Relaxed surfaces of ZrP2Se6 (R3)

Miller indices refer to the conventional cell with roughly a = 6.6 Å, c = 22.5 Å. A slab's termination, or an adsorbate's site, needn't be the most stable one. Unless it was free, the lattice is the bulk crystal's, which may come from another functional.

A (0001) slab (4 P, 12 Se and 2 Zr atoms), relaxed in r2SCAN+rVV10 with the first 8 atoms held:
18
Lattice="6.484 0 0 -3.242 5.6153 0 0 0 25.1891" pbc="T T F"
P 0 3.744 10.339
Se 4.16 0.016 10.977
Se 1.176 2.005 10.977
Se 4.391 3.595 10.977
Se 2.031 0.151 14.212
Se 5.337 1.684 14.212
Se 2.357 3.781 14.212
P 3.242 1.872 14.837
Se 2.374 0.038 7.492
Se 5.265 2.037 7.492
Se 2.088 3.541 7.492
P 0 3.744 8.128
Zr 3.242 1.872 9.256
Zr 0 0 15.965
P 3.242 1.872 17.054
Se 4.442 0.156 17.702
Se 1.156 1.691 17.702
Se 4.128 3.769 17.702
